Relaxed point defects in Tl2Si2O7 (C2/m)

Each is one defect in a periodic cell, named by the atoms that it adds and removes. Nearby atoms may have rearranged, and its site needn't be the most stable one. Unless it was free, the lattice is the bulk crystal's, which may come from another functional.

O in place of one Si atom (O43Si11Tl12, charge +4, atomic moments summing to 1.7 μB), loosely relaxed in r2SCAN:
66
Lattice="2.1153 0 -9.241 1.0577 -8.8351 -4.6205 -10.3561 -4.4175 -0.0017" pbc="T T T"
O -2.182 -10.18 -12.907
O 0.563 -8.769 -12.434
O -5.69 -11.221 -12.121
Si -2.484 -8.819 -12.078
O 1.882 -8.66 -12.066
O -4.014 -8.628 -11.617
Si -5.598 -8.758 -11.297
O -5.851 -10.426 -10.884
Si 0.173 -8.816 -10.755
O -1.505 -8.864 -10.734
O 1.688 -4.601 -10.518
O -2.754 -5.863 -10.319
O -5.999 -7.781 -10.063
O 0.482 -7.392 -10.104
Tl -4.786 -6.108 -9.28
Tl 2.117 -2.816 -9.296
Tl -4.783 -11.573 -9.18
Tl 1.917 -6.205 -9.001
Tl -1.499 -6.969 -8.937
O -6.796 -11.895 -8.337
O -6.947 -5.628 -8.324
O -3.41 -10.165 -8.22
O -3.504 -7.471 -8.093
O -0.058 -5.635 -8.06
O 0.043 -2.951 -8.15
O -4.26 -4.346 -8.006
O -7.714 -8.875 -7.885
O -0.89 -8.831 -7.89
Si -3.762 -8.868 -7.275
Si -0.334 -4.26 -7.218
O 1.596 -8.702 -7.139
O -7.387 -5.225 -7.027
O -5.298 -9.041 -6.832
O -1.9 -4.228 -6.802
Si 0.081 -8.809 -6.567
Si -3.497 -4.314 -6.568
Si -6.874 -8.923 -6.487
O -6.424 -4.773 -6.297
O -2.841 -8.857 -5.919
O 0.578 -4.318 -5.88
O -7.276 -10.3 -5.666
O -0.222 -7.463 -5.665
O -3.828 -5.689 -5.744
O -3.933 -2.995 -5.684
O -7.132 -7.553 -5.638
O -0.513 -1.405 -5.521
Tl -2.294 -6.945 -4.903
Tl -5.777 -11.48 -4.658
Tl -9.281 -7.023 -4.637
Tl -5.771 -6.328 -4.558
Tl -9.274 -10.516 -4.489
Tl -2.466 -1.949 -4.333
O -4.158 -7.481 -3.649
O -7.878 -5.755 -3.613
O -0.994 -5.877 -3.537
O -0.975 -3.172 -3.45
O -5.33 -4.541 -3.365
O -8.661 -8.651 -3.331
Si -8.223 -4.4 -2.775
Si -1.329 -4.549 -2.64
O -2.905 -4.509 -2.273
Si -4.49 -4.527 -1.95
O -7.463 -4.398 -1.342
O -4.845 -3.133 -1.17
O -1.249 -1.345 -1.082
Tl -3.374 -1.856 -0.216

O in place of one Si atom (O43Si11Tl12, charge -2), relaxed in r2SCAN:
66
Lattice="2.1153 0 -9.241 1.0577 -8.8351 -4.6205 -10.3561 -4.4175 -0.0017" pbc="T T T"
O -2.309 -10.181 -12.791
O 0.407 -8.817 -12.56
O -5.265 -11.373 -12.32
Si -2.647 -8.859 -11.91
O -4.236 -8.606 -11.635
Si -5.791 -8.724 -11.16
O 2.492 -7.707 -11.22
Si 1.072 -8.504 -11.088
O 1.508 -4.385 -10.591
O -1.914 -8.93 -10.478
O -2.748 -5.75 -10.399
O -6.186 -7.349 -10.337
O 0.267 -7.272 -10.337
O -6.053 -9.908 -10.074
Tl -4.938 -11.706 -9.821
Tl 2.061 -6.217 -9.406
Tl -4.788 -6.125 -9.28
Tl 2.098 -2.737 -9.196
Tl -1.337 -1.753 -9.218
Tl -1.475 -7.055 -9.109
O -6.883 -11.984 -8.38
O -3.46 -10.293 -8.267
O -6.961 -5.551 -8.334
O -3.49 -7.587 -8.204
O 0.037 -5.761 -8.141
O 0.017 -3.071 -8.134
O -7.768 -8.899 -7.954
O -4.099 -4.538 -7.998
O -0.848 -8.786 -7.811
Si -3.795 -8.986 -7.368
Si -0.233 -4.438 -7.241
O -7.371 -5.292 -6.959
O -5.353 -9.007 -6.947
O -1.797 -4.434 -6.801
Si -6.937 -9.027 -6.549
Si 0.09 -8.846 -6.49
Si -3.386 -4.524 -6.547
O -6.254 -4.974 -6.189
O -2.937 -8.918 -5.969
O 0.635 -4.433 -5.892
O -7.315 -10.405 -5.796
O -3.699 -5.862 -5.674
O -3.824 -3.176 -5.731
O -7.151 -7.717 -5.595
O -0.089 -1.045 -5.591
O -0.143 -7.526 -5.541
Tl -2.291 -7.155 -4.674
Tl -9.267 -7.124 -4.73
Tl -5.866 -11.539 -4.603
Tl -5.803 -6.363 -4.494
Tl -2.48 -1.726 -4.536
Tl -9.217 -10.922 -4.018
O -7.891 -5.826 -3.619
O -1.04 -5.684 -3.641
O -1.045 -3.012 -3.633
O -4.299 -7.528 -3.504
O -5.408 -4.415 -3.427
O -8.851 -8.795 -3.226
Si -8.227 -4.44 -2.8
Si -1.406 -4.366 -2.766
O -9.794 -4.495 -2.378
O -2.994 -4.316 -2.441
Si -4.57 -4.379 -2.026
O -7.397 -4.414 -1.403
O -4.871 -3.07 -1.08
O -1.347 -1.377 -1.043

O in place of one Si atom (O43Si11Tl12, charge +3, atomic moments summing to 0.9 μB), loosely relaxed in r2SCAN:
66
Lattice="2.1153 0 -9.241 1.0577 -8.8351 -4.6205 -10.3561 -4.4175 -0.0017" pbc="T T T"
O -2.224 -10.179 -12.873
O 0.353 -8.811 -12.636
O -5.71 -11.191 -12.079
Si -2.471 -8.818 -12.026
O 1.74 -8.771 -12
O -3.993 -8.649 -11.491
Si -5.598 -8.731 -11.275
O -5.886 -10.387 -10.851
Si 0.384 -8.818 -10.921
O -1.417 -8.861 -10.747
O 1.703 -4.546 -10.539
O -2.74 -5.841 -10.323
O -6.025 -7.718 -10.079
O 0.504 -7.412 -10.108
Tl -1.258 -1.825 -9.408
Tl -4.765 -6.103 -9.283
Tl -4.776 -11.568 -9.172
Tl 2.102 -2.78 -9.248
Tl 1.912 -6.199 -9.062
Tl -1.465 -7.039 -9.024
O -6.797 -11.901 -8.338
O -3.412 -10.142 -8.26
O -6.982 -5.529 -8.311
O 0.05 -3.012 -8.153
O -3.499 -7.466 -8.113
O -0.072 -5.683 -8.074
O -4.252 -4.363 -7.989
O -7.69 -8.901 -7.913
O -0.897 -8.833 -7.866
Si -3.766 -8.861 -7.295
Si -0.328 -4.316 -7.223
O 1.598 -8.751 -7.143
O -7.382 -5.293 -6.989
O -5.304 -9.032 -6.847
O -1.89 -4.243 -6.791
Si 0.083 -8.818 -6.557
Si -3.487 -4.345 -6.552
Si -6.883 -8.941 -6.492
O -6.427 -4.77 -6.261
O -2.853 -8.858 -5.948
O 0.588 -4.365 -5.886
O -7.279 -10.307 -5.654
O -7.154 -7.566 -5.661
O -0.195 -7.469 -5.66
O -3.816 -5.711 -5.72
O -3.927 -3.013 -5.688
O -0.496 -1.395 -5.51
Tl -2.289 -6.995 -4.846
Tl 1.065 -2.607 -4.657
Tl -5.782 -11.476 -4.623
Tl -9.288 -10.532 -4.45
Tl -5.782 -6.328 -4.55
Tl -2.44 -1.867 -4.43
O -4.217 -7.481 -3.636
O -7.85 -5.762 -3.595
O -1.004 -5.814 -3.554
O -0.988 -3.127 -3.473
O -8.613 -8.632 -3.345
O -5.316 -4.521 -3.345
Si -8.22 -4.399 -2.773
Si -1.326 -4.492 -2.653
O -2.894 -4.476 -2.244
Si -4.478 -4.493 -1.935
O -7.472 -4.381 -1.33
O -4.841 -3.113 -1.137
O -1.255 -1.355 -1.082

O in place of one Si atom (O43Si11Tl12, charge +1, atomic moments summing to 0.9 μB), loosely relaxed in r2SCAN:
66
Lattice="2.1153 0 -9.241 1.0577 -8.8351 -4.6205 -10.3561 -4.4175 -0.0017" pbc="T T T"
O -2.193 -10.174 -12.914
O 0.356 -8.84 -12.617
O -5.64 -11.715 -12.474
Si -2.54 -8.839 -12.041
O 1.745 -8.826 -11.986
O -4.047 -8.895 -11.45
Si -5.675 -8.847 -11.191
Si 0.372 -8.831 -10.907
O -1.439 -8.827 -10.784
O -6.098 -7.418 -10.587
O 1.585 -4.453 -10.491
O -2.782 -5.832 -10.348
O -6.082 -10.06 -10.183
O 0.535 -7.416 -10.117
Tl -1.243 -1.841 -9.418
Tl -4.853 -6.16 -9.271
Tl -4.8 -11.449 -9.222
Tl -8.109 -7.073 -9.2
Tl 2.094 -6.148 -9.198
Tl -1.419 -6.973 -9.048
O -6.859 -11.878 -8.225
O -3.412 -7.498 -8.171
O 0.062 -3.014 -8.172
O -3.349 -10.192 -8.145
O -6.593 -6.234 -8.051
O 0.014 -5.701 -8.066
O -4.253 -4.33 -7.963
O -7.753 -8.912 -7.851
O -0.873 -8.821 -7.888
O -7.124 -4.083 -7.351
Si -3.713 -8.838 -7.293
Si -0.286 -4.32 -7.259
O 1.593 -8.824 -6.982
O -5.277 -8.962 -6.896
O -1.86 -4.307 -6.84
Si -3.451 -4.313 -6.569
Si -6.855 -8.902 -6.512
Si 0.04 -8.849 -6.545
O -6.823 -4.239 -6.009
O -2.854 -8.806 -5.91
O 0.555 -4.339 -5.87
O -3.828 -5.687 -5.743
O -3.837 -3.003 -5.666
O -7.204 -10.268 -5.641
O -7.172 -7.608 -5.56
O -0.27 -7.508 -5.643
O -0.496 -1.404 -5.493
Tl -5.85 -6.162 -4.788
Tl -5.727 -11.519 -4.707
Tl -2.389 -6.994 -4.716
Tl -9.288 -10.592 -4.633
Tl -9.282 -7.121 -4.521
Tl -2.421 -1.847 -4.44
O -4.402 -7.475 -3.659
O -7.918 -5.7 -3.702
O -1.004 -5.826 -3.542
O -0.978 -3.148 -3.477
O -5.354 -4.478 -3.428
O -8.624 -8.973 -3.348
Si -8.251 -4.402 -2.757
Si -1.349 -4.498 -2.645
O -2.948 -4.529 -2.363
Si -4.529 -4.515 -2.007
O -7.396 -4.394 -1.384
O -4.806 -3.127 -1.184
O -1.322 -1.39 -1.094

O in place of one Si atom (O43Si11Tl12, charge +5, atomic moments summing to 0.9 μB), loosely relaxed in r2SCAN:
66
Lattice="2.1153 0 -9.241 1.0577 -8.8351 -4.6205 -10.3561 -4.4175 -0.0017" pbc="T T T"
O -2.155 -10.229 -12.91
O 0.538 -8.779 -12.464
Si -2.484 -8.883 -12.06
O 1.825 -8.597 -12.018
O -5.836 -11.278 -11.908
O -4.019 -8.782 -11.564
Si -5.609 -8.813 -11.276
Si 0.213 -8.819 -10.767
O -5.945 -10.453 -10.731
O -1.478 -8.907 -10.742
O 1.701 -4.606 -10.531
O -2.729 -5.89 -10.308
O -6.015 -7.757 -10.118
O 0.472 -7.394 -10.082
Tl -4.767 -6.124 -9.288
Tl 2.112 -2.828 -9.279
Tl -4.742 -11.535 -8.986
Tl 1.921 -6.214 -9.018
Tl -1.485 -6.99 -8.907
O -6.972 -5.528 -8.405
O -6.788 -11.909 -8.311
O -3.371 -10.115 -8.199
O 0.02 -2.958 -8.164
O -3.522 -7.434 -8.042
O -0.061 -5.64 -8.039
O -4.255 -4.341 -7.997
O -7.648 -8.902 -7.913
O -0.888 -8.859 -7.895
Si -3.752 -8.837 -7.241
Si -0.357 -4.253 -7.226
O 1.598 -8.756 -7.142
O -7.358 -5.097 -7.125
O -5.277 -9.066 -6.764
O -1.906 -4.246 -6.74
Si 0.082 -8.844 -6.574
O -6.59 -4.206 -6.646
Si -6.865 -8.909 -6.482
Si -3.517 -4.308 -6.548
O -2.811 -8.827 -5.901
O 0.606 -4.265 -5.919
O -7.14 -7.486 -5.719
O -0.23 -7.498 -5.675
O -3.903 -5.682 -5.731
O -3.956 -2.991 -5.654
O -7.266 -10.258 -5.589
O -0.467 -1.395 -5.507
Tl -2.335 -6.93 -4.866
Tl -5.693 -11.502 -4.735
Tl -9.283 -7.031 -4.586
Tl 1.033 -6.066 -4.648
Tl -5.782 -6.362 -4.543
Tl -2.438 -1.946 -4.385
O -4.198 -7.531 -3.634
O -0.967 -5.885 -3.565
O -7.849 -5.776 -3.601
O -0.956 -3.181 -3.466
O -8.616 -8.777 -3.368
O -5.324 -4.602 -3.352
Si -8.222 -4.416 -2.769
Si -1.303 -4.559 -2.656
O -2.88 -4.568 -2.303
Si -4.453 -4.576 -1.956
O -7.454 -4.404 -1.34
O -4.806 -3.147 -1.234
O -1.244 -1.379 -1.09
Tl -3.358 -1.859 -0.256

O in place of one Si atom (O43Si11Tl12, charge -1, atomic moments summing to 0.9 μB), loosely relaxed in r2SCAN:
66
Lattice="2.1153 0 -9.241 1.0577 -8.8351 -4.6205 -10.3561 -4.4175 -0.0017" pbc="T T T"
O -2.34 -10.181 -12.774
O 0.351 -8.831 -12.561
O -5.299 -11.366 -12.35
Si -2.652 -8.856 -11.891
O -4.234 -8.599 -11.554
O 2.547 -7.855 -11.308
Si -5.804 -8.713 -11.135
Si 1.098 -8.568 -11.121
O 1.517 -4.428 -10.606
O -1.877 -8.925 -10.476
O -2.718 -5.748 -10.409
O -6.201 -7.355 -10.27
O 0.365 -7.307 -10.33
O -6.097 -9.937 -10.094
Tl -4.858 -11.609 -9.655
Tl 2.071 -6.237 -9.393
Tl -4.728 -6.128 -9.335
Tl 2.027 -2.763 -9.221
Tl -1.367 -1.747 -9.197
Tl -1.422 -7.068 -9.132
O -6.865 -11.982 -8.379
O -3.438 -10.273 -8.266
O -7.041 -5.494 -8.253
O -3.45 -7.564 -8.216
O 0.044 -5.774 -8.141
O -0.031 -3.098 -8.13
O -7.763 -8.855 -7.968
O -4.14 -4.553 -7.998
O -0.842 -8.805 -7.822
Si -3.772 -8.952 -7.374
Si -0.263 -4.463 -7.228
O -5.339 -8.962 -6.986
O -7.378 -5.295 -6.925
O -1.83 -4.493 -6.78
Si -6.915 -8.977 -6.571
Si 0.091 -8.85 -6.498
Si -3.427 -4.545 -6.547
O -6.307 -4.9 -6.212
O -2.929 -8.907 -5.97
O 0.622 -4.456 -5.887
O -7.294 -10.35 -5.812
O -3.771 -5.871 -5.66
O -3.847 -3.183 -5.731
O -7.134 -7.645 -5.64
O -0.155 -7.53 -5.558
O -0.093 -1.109 -5.625
Tl -2.301 -7.156 -4.684
Tl -9.266 -7.135 -4.721
Tl -5.882 -11.529 -4.601
Tl -2.435 -1.729 -4.553
Tl -5.806 -6.348 -4.46
Tl -9.207 -10.875 -4.106
O -7.873 -5.827 -3.607
O -1.04 -5.711 -3.646
O -1.034 -3.033 -3.637
O -4.314 -7.528 -3.493
O -5.403 -4.397 -3.42
O -8.832 -8.763 -3.222
Si -8.224 -4.439 -2.798
Si -1.402 -4.388 -2.776
O -9.79 -4.496 -2.387
O -2.986 -4.312 -2.448
Si -4.553 -4.364 -2.017
O -7.402 -4.406 -1.396
O -4.876 -3.06 -1.079
O -1.345 -1.381 -1.04

O in place of one Tl atom (O43Si12Tl11, charge +1, atomic moments summing to 1.7 μB), loosely relaxed in r2SCAN:
66
Lattice="2.1153 0 -9.241 1.0577 -8.8351 -4.6205 -10.3561 -4.4175 -0.0017" pbc="T T T"
O -2.329 -10.165 -12.817
O 0.219 -8.765 -12.596
O -5.792 -11.595 -12.452
Si -2.652 -8.812 -11.974
O -4.24 -8.824 -11.579
O 2.588 -8.726 -11.511
Si 0.994 -8.76 -11.177
Si -5.712 -8.947 -10.98
O 1.752 -4.483 -10.656
O -1.828 -8.792 -10.583
O -6.195 -7.526 -10.392
O 0.684 -7.421 -10.292
O -2.699 -5.685 -10.246
O -6.053 -10.205 -10.065
Tl -1.354 -7.056 -9.257
Tl -4.807 -6.107 -9.273
Tl 2.087 -2.738 -9.279
Tl 2.069 -6.186 -9.155
Tl -1.365 -1.688 -9.233
Tl -4.72 -11.587 -9.114
O -6.978 -5.549 -8.365
O -6.893 -12.051 -8.281
O -3.455 -7.458 -8.272
O 0.021 -3.088 -8.272
O -3.342 -10.15 -8.207
O 0.02 -5.794 -8.097
O -0.868 -8.823 -7.954
O -4.415 -4.278 -7.987
O -7.743 -8.852 -7.949
Si -3.727 -8.801 -7.368
Si -7.288 -4.415 -7.261
Si -0.326 -4.386 -7.31
O -1.938 -4.359 -7.068
O -5.304 -8.839 -7.022
Si -6.861 -8.883 -6.574
Si 0.029 -8.924 -6.631
Si -3.497 -4.359 -6.624
O -2.898 -8.751 -5.967
O -6.376 -4.44 -5.948
O 0.486 -4.372 -5.927
O -7.202 -7.502 -5.762
O -3.837 -5.754 -5.837
O -7.175 -10.219 -5.728
O -3.793 -3.061 -5.677
O -0.36 -1.286 -5.718
O -0.219 -7.637 -5.604
Tl -5.801 -11.459 -4.792
Tl 1.036 -2.728 -4.784
Tl -2.407 -7.015 -4.7
Tl -5.828 -6.203 -4.689
Tl -2.375 -1.735 -4.683
O -7.947 -5.921 -3.65
O -8.983 -10.707 -3.552
O -4.47 -7.459 -3.596
O -1.218 -5.72 -3.586
O -0.969 -3.028 -3.545
O -5.236 -4.487 -3.319
O -8.685 -9.4 -3.241
Si -8.281 -4.554 -2.793
Si -1.37 -4.389 -2.711
O 0.504 -0.169 -2.444
O -2.871 -4.22 -2.118
Si -4.459 -4.37 -1.891
O -7.424 -4.5 -1.414
O -4.874 -2.98 -1.129
O -1.394 -1.328 -1.031

O in place of one Tl atom (O43Si12Tl11, charge -1), loosely relaxed in r2SCAN:
66
Lattice="2.1153 0 -9.241 1.0577 -8.8351 -4.6205 -10.3561 -4.4175 -0.0017" pbc="T T T"
O -2.412 -10.173 -12.782
O -5.833 -11.88 -12.719
O 0.26 -8.93 -12.497
Si -2.724 -8.841 -11.927
O -4.263 -8.794 -11.461
Si -5.864 -8.798 -11.168
Si 1.147 -8.969 -11.123
O -1.808 -8.885 -10.578
O 1.616 -4.357 -10.525
O -6.157 -10.138 -10.264
O -6.168 -7.461 -10.261
O -2.669 -5.684 -10.315
O 0.818 -7.645 -10.228
Tl -1.316 -7.15 -9.393
Tl -8.197 -10.561 -9.315
Tl -4.763 -6.126 -9.262
Tl -4.789 -11.477 -9.239
Tl -8.222 -7.056 -9.178
Tl -1.412 -1.737 -9.194
O -0.002 -5.775 -8.426
O -6.853 -11.899 -8.245
O -3.438 -10.098 -8.162
O -3.264 -7.401 -8.247
O -6.798 -5.766 -8.172
O 0.043 -3.109 -8.072
O -0.823 -8.873 -7.927
O -7.767 -8.817 -7.907
O -4.303 -4.425 -7.91
Si -0.365 -4.551 -7.451
Si -3.701 -8.698 -7.349
Si -7.153 -4.406 -7.312
O -5.274 -8.44 -7.079
O -1.899 -4.486 -6.979
O -8.752 -13.164 -6.938
O -8.719 -4.582 -6.909
Si -6.799 -8.766 -6.587
Si 0.052 -8.785 -6.579
Si -3.465 -4.447 -6.531
O 0.386 -4.926 -5.966
O -6.902 -10.162 -5.86
O -2.874 -8.739 -5.932
O -0.384 -7.225 -5.924
O -6.326 -4.42 -5.895
O -7.273 -7.481 -5.67
O 0.795 -6.324 -5.749
O -3.799 -5.772 -5.651
O -3.744 -3.081 -5.665
O -0.25 -1.494 -5.631
Tl -5.883 -6.12 -4.578
Tl -2.401 -1.77 -4.575
Tl -6.086 -11.471 -4.466
Tl -9.268 -7.236 -4.545
Tl -2.435 -7.095 -4.523
O -1.031 -3.114 -3.58
O -4.517 -7.48 -3.534
O -7.916 -5.737 -3.548
O -8.794 -8.832 -3.301
O -1.332 -5.81 -3.326
O -5.276 -4.327 -3.29
Si -8.225 -4.376 -2.704
Si -1.433 -4.38 -2.623
O -2.939 -4.037 -2.101
Si -4.527 -4.276 -1.852
O -7.389 -4.387 -1.323
O -4.95 -2.982 -0.948
O -1.337 -1.143 -0.906

O in place of one Tl atom (O43Si12Tl11, charge -3), loosely relaxed in r2SCAN:
66
Lattice="2.1153 0 -9.241 1.0577 -8.8351 -4.6205 -10.3561 -4.4175 -0.0017" pbc="T T T"
O -6.854 -12.246 -13.195
O -2.395 -10.122 -12.791
O -5.599 -11.738 -12.473
O 0.381 -8.854 -12.531
Si -2.69 -8.756 -11.965
O -4.235 -8.715 -11.472
Si -5.837 -8.775 -11.168
Si 1.103 -8.968 -11.077
O -1.784 -8.774 -10.619
O 1.624 -4.347 -10.562
O -6.161 -7.42 -10.286
O -2.652 -5.647 -10.292
O -6.116 -10.073 -10.198
O 0.852 -7.642 -10.149
Tl -4.81 -11.526 -9.277
Tl -8.221 -10.516 -9.263
Tl -1.26 -7.096 -9.297
Tl -4.76 -6.124 -9.274
Tl 2.116 -2.59 -9.257
Tl -1.394 -1.686 -9.254
O 0.021 -5.652 -8.362
O -6.875 -11.971 -8.311
O -3.298 -7.439 -8.262
O 0.008 -3.003 -8.269
O -3.432 -10.144 -8.25
O -6.801 -5.788 -8.136
O -0.891 -8.914 -7.983
O -7.749 -8.76 -7.975
O -4.282 -4.394 -7.981
Si -3.716 -8.773 -7.405
Si -0.283 -4.363 -7.381
Si -7.289 -4.441 -7.322
O -5.304 -8.598 -7.179
O 1.527 -8.809 -7.061
O -1.874 -4.341 -7.04
Si -6.826 -8.81 -6.63
Si -0.031 -8.757 -6.601
O -8.716 -4.79 -6.595
Si -3.431 -4.408 -6.599
O 0.565 -4.416 -6.05
O -7.015 -10.242 -5.96
O -2.995 -8.822 -5.952
O -0.463 -7.359 -5.963
O -6.314 -4.45 -5.95
O -3.703 -5.75 -5.733
O -3.789 -3.061 -5.732
O -0.414 -1.481 -5.655
O -7.151 -7.558 -5.646
Tl -9.29 -7.317 -4.652
Tl -2.165 -7.057 -4.726
Tl -5.823 -6.136 -4.652
Tl -2.403 -1.77 -4.661
Tl -5.966 -11.45 -4.638
O -1.102 -3.236 -3.681
O -4.463 -7.446 -3.623
O -7.95 -5.802 -3.617
O -8.784 -8.858 -3.269
O -5.223 -4.357 -3.315
O -1.711 -5.857 -3.082
Si -8.307 -4.446 -2.78
Si -1.52 -4.358 -2.585
O -2.96 -3.856 -1.98
Si -4.53 -4.251 -1.852
O -7.48 -4.435 -1.38
O -1.366 -1.243 -1.051
O -5.041 -2.938 -1.027

O in place of one Tl atom (O43Si12Tl11, charge +2, atomic moments summing to 2.6 μB), loosely relaxed in r2SCAN:
66
Lattice="2.1153 0 -9.241 1.0577 -8.8351 -4.6205 -10.3561 -4.4175 -0.0017" pbc="T T T"
O -2.288 -10.186 -12.81
O 0.259 -8.727 -12.629
O -5.744 -11.566 -12.413
Si -2.648 -8.829 -11.983
O -4.236 -8.875 -11.586
O 2.608 -8.667 -11.492
Si 1.009 -8.722 -11.191
Si -5.702 -8.961 -10.968
O 1.755 -4.502 -10.687
O -1.81 -8.792 -10.602
O -6.186 -7.538 -10.388
O 0.666 -7.361 -10.352
O -2.687 -5.701 -10.249
O -6.068 -10.203 -10.042
Tl -1.363 -7.073 -9.253
Tl -4.802 -6.107 -9.263
Tl 2.118 -2.761 -9.277
Tl 2.07 -6.199 -9.159
Tl -1.343 -1.685 -9.236
Tl -4.737 -11.598 -9.1
O -6.988 -5.555 -8.352
O -3.452 -7.45 -8.267
O -6.9 -12.031 -8.247
O -3.382 -10.137 -8.217
O 0.029 -3.118 -8.229
O 0.017 -5.834 -8.069
O -0.876 -8.843 -7.953
O -4.414 -4.287 -7.971
O -7.835 -8.866 -7.893
Si -3.762 -8.791 -7.372
Si -7.274 -4.413 -7.255
Si -0.365 -4.429 -7.328
O -5.351 -8.767 -7.053
O -1.956 -4.412 -7.054
Si 0.023 -8.957 -6.628
Si -6.887 -8.88 -6.555
Si -3.515 -4.379 -6.602
O -2.935 -8.771 -5.97
O -6.362 -4.448 -5.942
O 0.39 -4.373 -5.86
O -3.855 -5.772 -5.808
O -7.139 -10.214 -5.693
O -7.28 -7.512 -5.724
O -0.354 -1.261 -5.75
O -0.24 -7.667 -5.599
O -3.784 -3.084 -5.647
Tl -5.748 -11.468 -4.793
Tl -2.423 -7.027 -4.717
Tl -5.848 -6.214 -4.673
Tl 1.025 -2.639 -4.749
Tl -2.404 -1.717 -4.697
O -1.15 -5.531 -3.859
O -8.879 -10.708 -3.63
O -4.477 -7.477 -3.61
O -7.918 -5.902 -3.609
O -0.931 -2.933 -3.514
O -5.267 -4.498 -3.306
O -8.722 -9.408 -3.214
Si -8.28 -4.534 -2.759
Si -1.324 -4.336 -2.757
O 0.497 -0.181 -2.451
O -2.848 -4.328 -2.214
Si -4.437 -4.404 -1.911
O -7.441 -4.484 -1.372
O -4.802 -3.007 -1.134
O -1.391 -1.368 -1.025

O in place of one Tl atom (O43Si12Tl11, charge -2, atomic moments summing to 0.8 μB), loosely relaxed in r2SCAN:
66
Lattice="2.1153 0 -9.241 1.0577 -8.8351 -4.6205 -10.3561 -4.4175 -0.0017" pbc="T T T"
O -2.375 -10.128 -12.756
O -5.908 -11.945 -12.652
O 0.281 -8.829 -12.528
Si -2.661 -8.76 -11.928
O -4.205 -8.7 -11.435
Si -5.812 -8.79 -11.158
Si 1.056 -8.92 -11.108
O -1.761 -8.775 -10.579
O 1.666 -4.389 -10.569
O -6.098 -10.15 -10.268
O -2.676 -5.654 -10.273
O 0.832 -7.615 -10.157
O -6.161 -7.461 -10.246
Tl -8.226 -10.533 -9.252
Tl -1.275 -7.088 -9.255
Tl -4.758 -6.116 -9.287
Tl 2.09 -2.647 -9.26
Tl -4.792 -11.472 -9.178
Tl -1.364 -1.67 -9.25
O 0.01 -5.659 -8.339
O 0.009 -3.01 -8.252
O -6.87 -11.931 -8.238
O -3.385 -10.127 -8.221
O -3.333 -7.414 -8.234
O -6.825 -5.811 -8.147
O -0.912 -8.903 -7.961
O -7.773 -8.797 -7.931
O -4.408 -4.318 -7.947
Si -3.72 -8.763 -7.388
Si -0.324 -4.367 -7.373
O -5.316 -8.672 -7.178
Si -7.227 -4.588 -7.185
O 1.519 -8.857 -7.064
O -1.941 -4.346 -7.115
O -8.77 -4.629 -6.818
Si -6.832 -8.791 -6.598
Si -0.038 -8.787 -6.588
Si -3.477 -4.371 -6.596
O 0.463 -4.423 -6.006
O -3.013 -8.795 -5.931
O -0.442 -7.403 -5.902
O -6.326 -4.424 -5.874
O -7.039 -10.152 -5.787
O -7.153 -7.459 -5.711
O -3.765 -5.727 -5.749
O -3.789 -3.042 -5.693
O -0.347 -1.445 -5.656
Tl -2.221 -7.036 -4.759
Tl -5.893 -11.418 -4.653
Tl -2.361 -1.762 -4.654
O -8.728 -12.159 -4.58
Tl -9.289 -7.334 -4.64
Tl -5.823 -6.152 -4.554
O -4.43 -7.442 -3.58
O -7.932 -5.777 -3.62
O -1.061 -3.18 -3.625
O -8.722 -8.861 -3.281
O -5.229 -4.354 -3.292
O -1.512 -5.861 -3.2
Si -8.311 -4.44 -2.758
Si -1.459 -4.388 -2.613
O -2.923 -3.982 -2.006
Si -4.5 -4.274 -1.843
O -7.492 -4.42 -1.35
O -1.378 -1.291 -1.059
O -4.976 -2.94 -1.031

Si in place of one O atom (O41Si13Tl12, charge +2), loosely relaxed in r2SCAN:
66
Lattice="2.1153 0 -9.241 1.0577 -8.8351 -4.6205 -10.3561 -4.4175 -0.0017" pbc="T T T"
O -5.785 -11.836 -12.794
O -2.414 -10.209 -12.782
O 1.103 -8.873 -12.538
Si -2.698 -8.826 -11.931
O -4.266 -8.75 -11.508
Si -5.896 -8.709 -11.256
Si 1.588 -8.828 -11.006
O -1.755 -8.814 -10.602
O -6.302 -7.272 -10.572
O 1.37 -4.255 -10.556
O -6.272 -9.91 -10.265
O -2.813 -5.8 -10.333
O 1.034 -7.52 -10.237
Tl -4.513 -11.267 -9.608
Tl 2.118 -5.995 -9.365
Tl -1.357 -7.069 -9.312
Tl -4.814 -6.321 -9.324
Tl 1.981 -2.591 -9.29
Tl -1.395 -1.752 -9.237
O -0.03 -5.738 -8.355
O -6.942 -12.109 -8.175
O -3.32 -10.091 -8.208
O -6.897 -5.835 -8.191
O -0.077 -3.034 -8.177
O -3.506 -7.423 -8.086
O -7.802 -8.809 -8.031
O -0.85 -8.732 -7.963
O -2.182 -4.458 -7.54
Si -0.532 -4.453 -7.484
Si -6.694 -4.426 -7.431
Si -3.783 -8.842 -7.279
O -4.945 -4.466 -7.322
O -5.377 -8.928 -6.907
Si -6.992 -8.971 -6.637
Si -0.154 -8.814 -6.51
Si -3.427 -4.428 -6.494
O -7.958 -4.414 -6.177
O 0.129 -4.526 -6.011
O -7.385 -10.403 -5.921
O -2.971 -8.837 -5.854
O -3.455 -2.993 -5.762
O -7.385 -7.759 -5.667
O -0.453 -7.444 -5.693
O -3.379 -5.736 -5.57
O -0.014 -1.275 -5.561
Tl -5.543 -6.411 -5.081
Tl 1.036 -2.866 -4.762
Tl -5.881 -11.413 -4.714
Tl 0.954 -6.176 -4.691
Tl -2.251 -1.64 -4.599
Tl -2.268 -7.22 -4.357
Si -7.004 -4.426 -4.389
O -4.342 -7.557 -3.582
O -7.99 -5.609 -3.591
O -1.045 -3.086 -3.64
O -8.78 -8.877 -3.434
O -1.013 -5.756 -3.43
O -5.704 -4.451 -3.221
Si -1.51 -4.358 -2.736
Si -8.447 -4.463 -2.454
O -3.135 -4.388 -2.506
O 0.389 -0.045 -2.075
Si -4.673 -4.431 -1.971
O -1.581 -1.382 -1.154
O -7.544 -4.463 -1.109
O -4.961 -3.099 -1.049
